Relaxed structures: CsNaPo

In CsNaPo, a fraction x of the Po atoms was replaced by Te. Every composition used one cell of 12 atoms with 4 of these sites, and the atoms and the lattice relaxed.

CsNaPo (P4/nmm), relaxed in HSE06:
{"group": "P4/nmm", "origin": 2, "cell": {"a": 5.445, "c": 8.788}, "sites": [["Cs", "2c", 0.25, 0.25, 0.6592], ["Na", "2a", 0.25, 0.75, 0], ["Po", "2c", 0.25, 0.25, 0.2025]]}

Cs4Na4Po3Te (I4mm), relaxed in PBEsol:
{"group": "I4mm", "cell": {"a": 7.543, "c": 17.301}, "sites": [["Cs", "2a", 0, 0, 0.4213], ["Cs", "2a", 0, 0, 0.9225], ["Cs", "4b", 0, 0.5, 0.0795], ["Na", "8c", 0.2473, 0.2473, 0.2489], ["Po", "2a", 0, 0, 0.6467], ["Po", "4b", 0, 0.5, 0.3531], ["Te", "2a", 0, 0, 0.1487]]}

Cs4Na4Po3Te (I4mm), relaxed in r2SCAN:
{"group": "I4mm", "cell": {"a": 7.665, "c": 17.452}, "sites": [["Cs", "2a", 0, 0, 0.421], ["Cs", "2a", 0, 0, 0.9225], ["Cs", "4b", 0, 0.5, 0.0797], ["Na", "8c", 0.2474, 0.2474, 0.2489], ["Po", "2a", 0, 0, 0.649], ["Po", "4b", 0, 0.5, 0.3507], ["Te", "2a", 0, 0, 0.1511]]}

Cs2Na2PoTe (Imma), relaxed in PBEsol:
{"group": "Imma", "cell": {"a": 7.5, "b": 7.504, "c": 17.21}, "sites": [["Cs", "4e", 0, 0.25, 0.0779], ["Cs", "4e", 0, 0.25, 0.5792], ["Na", "8g", 0.25, 0.0053, 0.75], ["Po", "4e", 0, 0.25, 0.3533], ["Te", "4e", 0, 0.25, 0.8514]]}

Cs2Na2PoTe (Imma), relaxed in r2SCAN:
{"group": "Imma", "cell": {"a": 7.621, "b": 7.625, "c": 17.361}, "sites": [["Cs", "4e", 0, 0.25, 0.4221], ["Cs", "4e", 0, 0.25, 0.9205], ["Na", "8g", 0.25, 0.0051, 0.75], ["Po", "4e", 0, 0.25, 0.149], ["Te", "4e", 0, 0.25, 0.6511]]}

Cs4Na4PoTe3 (I4mm), relaxed in PBEsol:
{"group": "I4mm", "cell": {"a": 7.459, "c": 17.123}, "sites": [["Cs", "2a", 0, 0, 0.0797], ["Cs", "2a", 0, 0, 0.5784], ["Cs", "4b", 0, 0.5, 0.4224], ["Na", "8c", 0.2474, 0.2474, 0.2489], ["Po", "2a", 0, 0, 0.8534], ["Te", "2a", 0, 0, 0.3515], ["Te", "4b", 0, 0.5, 0.1483]]}
